Relaxed structures: Cu2ZnCl4

In Cu2ZnCl4, every Zn atom was replaced by Mg, Ca or Cd. Each began in the structure of Cu2ZnCl4, and the atoms and the lattice relaxed within its symmetry.

Cu2ZnCl4 (P-42m), relaxed in LDA (GPAW):
{"group": "P-42m", "cell": {"a": 5.185, "c": 5.087}, "sites": [["Cl", "4n", 0.2439, 0.2439, 0.7412], ["Cu", "2e", 0, 0.5, 0], ["Zn", "1b", 0.5, 0.5, 0.5]]}

Cu2ZnCl4 (P-42m), relaxed in r2SCAN+D3(BJ) (our DFT code):
{"group": "P-42m", "cell": {"a": 5.288, "c": 5.216}, "sites": [["Cl", "4n", 0.2467, 0.2467, 0.7419], ["Cu", "2e", 0, 0.5, 0], ["Zn", "1b", 0.5, 0.5, 0.5]]}

Cu2MgCl4 (P-42m), relaxed in r2SCAN (our DFT code):
{"group": "P-42m", "cell": {"a": 5.384, "c": 5.347}, "sites": [["Cl", "4n", 0.2459, 0.2459, 0.7514], ["Cu", "2e", 0, 0.5, 0], ["Mg", "1b", 0.5, 0.5, 0.5]]}

Cu2MgCl4 (P-42m), relaxed in PBEsol (our DFT code):
{"group": "P-42m", "cell": {"a": 5.344, "c": 5.268}, "sites": [["Cl", "4n", 0.2433, 0.2433, 0.7538], ["Cu", "2e", 0, 0.5, 0], ["Mg", "1b", 0.5, 0.5, 0.5]]}

Cu2MgCl4 (P-42m), relaxed in LDA (GPAW):
{"group": "P-42m", "cell": {"a": 5.237, "c": 5.15}, "sites": [["Cl", "4n", 0.2374, 0.2374, 0.7482], ["Cu", "2e", 0, 0.5, 0], ["Mg", "1b", 0.5, 0.5, 0.5]]}

Cu2MgCl4 (P-42m), relaxed in r2SCAN+D3(BJ) (our DFT code):
{"group": "P-42m", "cell": {"a": 5.328, "c": 5.298}, "sites": [["Cl", "4n", 0.2422, 0.2422, 0.7481], ["Cu", "2e", 0, 0.5, 0], ["Mg", "1b", 0.5, 0.5, 0.5]]}

Cu2MgCl4 (P-42m), relaxed in MS-B86bl (VASP):
{"group": "P-42m", "cell": {"a": 5.534, "c": 5.361}, "sites": [["Cl", "4n", 0.2524, 0.2524, 0.757], ["Cu", "2e", 0, 0.5, 0], ["Mg", "1b", 0.5, 0.5, 0.5]]}

Cu2CaCl4 (P-42m), relaxed in PBEsol (our DFT code):
{"group": "P-42m", "cell": {"a": 5.377, "c": 5.817}, "sites": [["Ca", "1b", 0.5, 0.5, 0.5], ["Cl", "4n", 0.2332, 0.2332, 0.7803], ["Cu", "2e", 0, 0.5, 0]]}

Cu2CaCl4 (P-42m), relaxed in LDA (GPAW):
{"group": "P-42m", "cell": {"a": 5.276, "c": 5.671}, "sites": [["Ca", "1b", 0.5, 0.5, 0.5], ["Cl", "4n", 0.2264, 0.2264, 0.7753], ["Cu", "2e", 0, 0.5, 0]]}

Cu2CaCl4 (P-42m), relaxed in r2SCAN+D3(BJ) (our DFT code):
{"group": "P-42m", "cell": {"a": 5.368, "c": 5.856}, "sites": [["Ca", "1b", 0.5, 0.5, 0.5], ["Cl", "4n", 0.2301, 0.2301, 0.7752], ["Cu", "2e", 0, 0.5, 0]]}

Cu2CaCl4 (P-42m), relaxed in MS-B86bl (VASP):
{"group": "P-42m", "cell": {"a": 5.591, "c": 5.953}, "sites": [["Ca", "1b", 0.5, 0.5, 0.5], ["Cl", "4n", 0.2403, 0.2403, 0.7856], ["Cu", "2e", 0, 0.5, 0]]}

Cu2CdCl4 (P-42m), relaxed in PBEsol (our DFT code):
{"group": "P-42m", "cell": {"a": 5.327, "c": 5.611}, "sites": [["Cd", "1b", 0.5, 0.5, 0.5], ["Cl", "4n", 0.2384, 0.2384, 0.7679], ["Cu", "2e", 0, 0.5, 0]]}

Cu2CdCl4 (P-42m), relaxed in LDA (GPAW):
{"group": "P-42m", "cell": {"a": 5.214, "c": 5.464}, "sites": [["Cd", "1b", 0.5, 0.5, 0.5], ["Cl", "4n", 0.2313, 0.2313, 0.7612], ["Cu", "2e", 0, 0.5, 0]]}

Cu2CdCl4 (P-42m), relaxed in r2SCAN+D3(BJ) (our DFT code):
{"group": "P-42m", "cell": {"a": 5.321, "c": 5.605}, "sites": [["Cd", "1b", 0.5, 0.5, 0.5], ["Cl", "4n", 0.2339, 0.2339, 0.7617], ["Cu", "2e", 0, 0.5, 0]]}

Cu2CdCl4 (P-42m), relaxed in MS-B86bl (VASP):
{"group": "P-42m", "cell": {"a": 5.559, "c": 5.691}, "sites": [["Cd", "1b", 0.5, 0.5, 0.5], ["Cl", "4n", 0.247, 0.247, 0.7732], ["Cu", "2e", 0, 0.5, 0]]}

Cu2CdCl4 (P-42m), held on the lattice of Cu2ZnCl4, relaxed in r2SCAN (our DFT code):
{"group": "P-42m", "cell": {"a": 5.352, "c": 5.243}, "sites": [["Cd", "1b", 0.5, 0.5, 0.5], ["Cl", "4n", 0.2272, 0.2272, 0.7548], ["Cu", "2e", 0, 0.5, 0]]}

Cu2CdCl4 (P-42m), held on the lattice of Cu2ZnCl4, relaxed in PBEsol (our DFT code):
{"group": "P-42m", "cell": {"a": 5.303, "c": 5.179}, "sites": [["Cd", "1b", 0.5, 0.5, 0.5], ["Cl", "4n", 0.226, 0.226, 0.7555], ["Cu", "2e", 0, 0.5, 0]]}

Cu2CdCl4 (P-42m), held on the lattice of Cu2ZnCl4, relaxed in LDA (GPAW):
{"group": "P-42m", "cell": {"a": 5.185, "c": 5.087}, "sites": [["Cd", "1b", 0.5, 0.5, 0.5], ["Cl", "4n", 0.2206, 0.2206, 0.7495], ["Cu", "2e", 0, 0.5, 0]]}

Cu2CdCl4 (P-42m), held on the lattice of Cu2ZnCl4, relaxed in r2SCAN+D3(BJ) (our DFT code):
{"group": "P-42m", "cell": {"a": 5.289, "c": 5.214}, "sites": [["Cd", "1b", 0.5, 0.5, 0.5], ["Cl", "4n", 0.2237, 0.2237, 0.7517], ["Cu", "2e", 0, 0.5, 0]]}

Cu2CdCl4 (P-42m), held on the lattice of Cu2ZnCl4, relaxed in MS-B86bl (VASP):
{"group": "P-42m", "cell": {"a": 5.45, "c": 5.356}, "sites": [["Cd", "1b", 0.5, 0.5, 0.5], ["Cl", "4n", 0.2338, 0.2338, 0.7617], ["Cu", "2e", 0, 0.5, 0]]}
